Relaxed structures from a DFT study of the aqueous equilibrium [Zn(C6H5O2)(H2O)4]⁺ ⇌ [Zn(C6H4O2)(H2O)4] + H⁺; ligand, in any protonation state: catecholate

They can include metastable forms and fragments. Learned potentials proposed many of the starting structures.

A dissolved species (6 C, 15 H, 7 O and 1 Zn atoms, charge +1, singlet), relaxed in B3LYP-D4 in a continuum of water:
29
pbc="F F F"
Zn 0.244 -1.476 0.2
O -2.19 1.1 1.058
C -1.334 1.817 0.252
C -1.143 3.18 0.454
C -0.246 3.883 -0.365
C 0.441 3.21 -1.38
C 0.245 1.835 -1.578
C -0.64 1.107 -0.762
O -0.856 -0.205 -0.879
H -1.695 3.685 1.251
H -0.093 4.953 -0.208
H 1.136 3.754 -2.025
H 0.777 1.305 -2.374
O -1.477 -2.753 0.475
O -0.119 -0.622 2.159
O 0.919 -2.56 -1.554
O 1.394 -2.927 1.292
O 2.066 -0.289 0.132
H -2.316 0.236 0.619
H -2.13 -2.681 -0.24
H -1.279 -3.701 0.547
H -0.833 0.044 2.124
H 0.653 -0.154 2.515
H 0.615 -3.481 -1.603
H 0.584 -2.14 -2.363
H 0.983 -3.21 2.125
H 1.591 -3.747 0.811
H 2.786 -0.72 -0.357
H 1.918 0.557 -0.326

A dissolved species (6 C, 13 H, 6 O and 1 Zn atoms, charge +1, singlet), relaxed in B3LYP-D4 in a continuum of water:
26
pbc="F F F"
Zn 1.062 0.612 0.932
O -0.611 -0.44 1.105
C -1.246 -0.732 -0.025
C -2.41 -1.524 -0.068
C -3.045 -1.815 -1.282
C -2.536 -1.324 -2.489
C -1.38 -0.529 -2.476
C -0.757 -0.245 -1.267
O 0.38 0.536 -1.166
H -2.806 -1.912 0.875
H -3.946 -2.434 -1.281
H -3.029 -1.552 -3.436
H -0.957 -0.13 -3.402
O 2.819 1.66 0.415
O 0.159 2.587 1.085
O 1.5 0.738 3.009
O 2.308 -1.146 0.609
H 0.793 0.72 -2.024
H 2.661 2.58 0.144
H 3.335 1.261 -0.304
H -0.527 2.723 0.41
H -0.294 2.726 1.933
H 2.441 0.848 3.226
H 1.206 -0.033 3.522
H 1.802 -1.961 0.76
H 3.079 -1.214 1.196

A dissolved species (6 C, 11 H, 5 O and 1 Zn atoms, charge +1, singlet), relaxed in B3LYP-D4 in a continuum of water:
23
pbc="F F F"
Zn 0.343 -1.39 -0.919
O 0.543 0.522 -1.17
C 0.136 1.313 -0.174
C 0.219 2.715 -0.232
C -0.221 3.507 0.836
C -0.754 2.918 1.987
C -0.847 1.521 2.07
C -0.407 0.745 1.005
O -0.458 -0.636 0.994
H 0.636 3.173 -1.133
H -0.144 4.595 0.764
H -1.098 3.535 2.82
H -1.26 1.031 2.957
O 1.102 -2.118 -2.742
O 1.721 -2.512 0.11
O -1.41 -2.403 -1.254
H 1.915 -3.397 -0.244
H -2.012 -2.454 -0.493
H 0.608 -1.829 -3.528
H -1.324 -3.311 -1.59
H 1.535 -2.635 1.056
H 2.026 -1.873 -2.917
H -0.848 -1.015 1.798

A dissolved species (6 C, 15 H, 7 O and 1 Zn atoms, charge +1, singlet), relaxed in B3LYP-D4 in a continuum of water:
29
pbc="F F F"
Zn -0.672 0.541 1.255
O -1.237 -1.609 -1.659
C 0.103 -1.33 -1.801
C 0.69 -1.283 -3.061
C 2.054 -0.974 -3.178
C 2.811 -0.724 -2.03
C 2.213 -0.772 -0.762
C 0.845 -1.068 -0.62
O 0.206 -1.108 0.552
H 0.08 -1.487 -3.944
H 2.518 -0.936 -4.167
H 3.875 -0.489 -2.115
H 2.801 -0.581 0.141
O -1.572 2.309 2.087
O -1.9 0.967 -0.486
O -2.322 -0.524 2.174
O 0.813 1.918 0.469
O 0.437 0.373 3.108
H -1.377 -1.78 -0.706
H -0.931 2.996 2.334
H -2.092 2.147 2.89
H -1.945 0.199 -1.088
H -2.82 1.187 -0.272
H -3.108 -0.568 1.605
H -2.101 -1.45 2.369
H 0.421 2.613 -0.083
H 1.44 1.458 -0.116
H 0.866 -0.495 3.187
H -0.093 0.47 3.915

A dissolved species with 12 outer waters (6 C, 37 H, 18 O and 1 Zn atoms, charge +1, singlet), relaxed in B3LYP-D4 in a continuum of water:
62
pbc="F F F"
Zn 0.821 -0.141 0.361
O -0.963 -1.051 0.856
C -1.859 -1.013 -0.14
C -3.232 -1.225 0.057
C -4.13 -1.152 -1.017
C -3.669 -0.87 -2.305
C -2.298 -0.662 -2.526
C -1.409 -0.733 -1.455
O -0.062 -0.524 -1.582
H -3.588 -1.44 1.068
H -5.196 -1.317 -0.839
H -4.366 -0.813 -3.144
H -1.917 -0.445 -3.526
O 2.589 0.697 -0.391
O -0.097 1.828 0.417
O 1.411 0.199 2.375
O 1.868 -2.057 0.253
H 0.2 -0.009 -2.419
H 2.537 1.678 -0.447
H 2.867 0.391 -1.292
H -0.755 1.985 -0.306
H -0.605 1.985 1.253
H 2.316 0.544 2.424
H 1.415 -0.631 2.918
H 1.262 -2.729 0.639
H 2.659 -2.07 0.853
O 0.77 0.805 -3.628
H 1.722 0.594 -3.51
H 0.661 1.754 -3.367
O 3.8 -2.121 2.157
H 3.109 -2.242 2.846
H 4.335 -2.928 2.185
O 2.535 -2.714 -2.334
H 2.307 -2.551 -1.386
H 3.237 -3.382 -2.316
O -1.816 -0.399 3.285
H -1.097 -0.652 3.884
H -1.507 -0.689 2.379
O 1.454 -2.193 3.641
H 1.21 -2.336 4.567
H 0.84 -2.743 3.095
O 3.241 -0.173 -2.882
H 3.082 -1.149 -2.777
H 4.146 -0.074 -3.212
O 1.923 3.369 -0.469
H 1.156 2.998 0.034
H 2.28 4.094 0.064
O -2.036 2.452 -1.429
H -2.347 1.618 -1.821
H -2.685 2.664 -0.71
O 0.278 3.368 -2.766
H -0.569 3.172 -2.311
H 0.916 3.501 -2.033
O -0.07 -3.363 1.728
H -0.662 -4.126 1.667
H -0.579 -2.564 1.408
O -1.692 2.19 2.579
H -1.431 2.775 3.306
H -1.756 1.273 2.962
O -3.631 2.877 0.731
H -2.994 2.682 1.458
H -3.928 3.786 0.889

A dissolved species with 12 outer waters (6 C, 39 H, 19 O and 1 Zn atoms, charge +1, singlet), relaxed in B3LYP-D4 in a continuum of water:
65
pbc="F F F"
Zn -0.035 0.059 -0.288
O -1.177 -2.635 -2.61
C 0.124 -2.439 -3.031
C 0.407 -2.61 -4.387
C 1.689 -2.352 -4.885
C 2.694 -1.933 -4.006
C 2.41 -1.755 -2.649
C 1.122 -1.981 -2.132
O 0.835 -1.753 -0.834
H -0.396 -2.945 -5.048
H 1.899 -2.487 -5.948
H 3.703 -1.735 -4.377
H 3.186 -1.408 -1.966
O -0.93 1.901 0.145
O -1.478 0.031 -1.981
O -1.657 -0.919 0.841
O 1.389 1.199 -1.358
O 1.11 0.192 1.551
H -1.2 -3.013 -1.698
H -0.344 2.67 0.339
H -1.711 1.989 0.739
H -1.612 -0.909 -2.237
H -2.331 0.32 -1.59
H -2.512 -0.569 0.493
H -1.638 -1.885 0.659
H 1.264 1.096 -2.329
H 2.327 0.98 -1.135
H 1.792 -0.523 1.545
H 0.517 0.026 2.327
O 2.641 2.442 1.625
H 2.062 1.644 1.718
H 3.024 2.594 2.503
O -2.814 1.423 4.151
H -3.554 0.901 4.493
H -2.098 0.765 3.961
O 3.882 0.729 -0.32
H 3.677 1.374 0.388
H 3.715 -0.145 0.094
O 0.386 0.938 -3.907
H 0.679 0.133 -4.364
H -0.402 0.656 -3.396
O 2.905 -1.668 0.804
H 2.173 -1.853 0.145
H 3.18 -2.519 1.175
O -3.699 0.505 -0.303
H -3.684 1.261 0.327
H -4.629 0.256 -0.408
O -1.863 4.849 1.843
H -0.969 4.637 1.494
H -2.164 5.607 1.32
O -0.847 -0.298 3.365
H -1.284 -0.624 2.543
H -0.697 -1.093 3.93
O -3.184 2.428 1.625
H -2.844 3.352 1.687
H -3.108 2.06 2.54
O -0.377 -2.468 5.002
H 0.394 -2.98 4.71
H -1.106 -3.109 5.001
O -0.972 -3.417 0.011
H -0.122 -2.916 -0.166
H -0.736 -4.284 0.373
O 0.628 4.068 0.77
H 0.938 4.556 -0.009
H 1.422 3.591 1.122
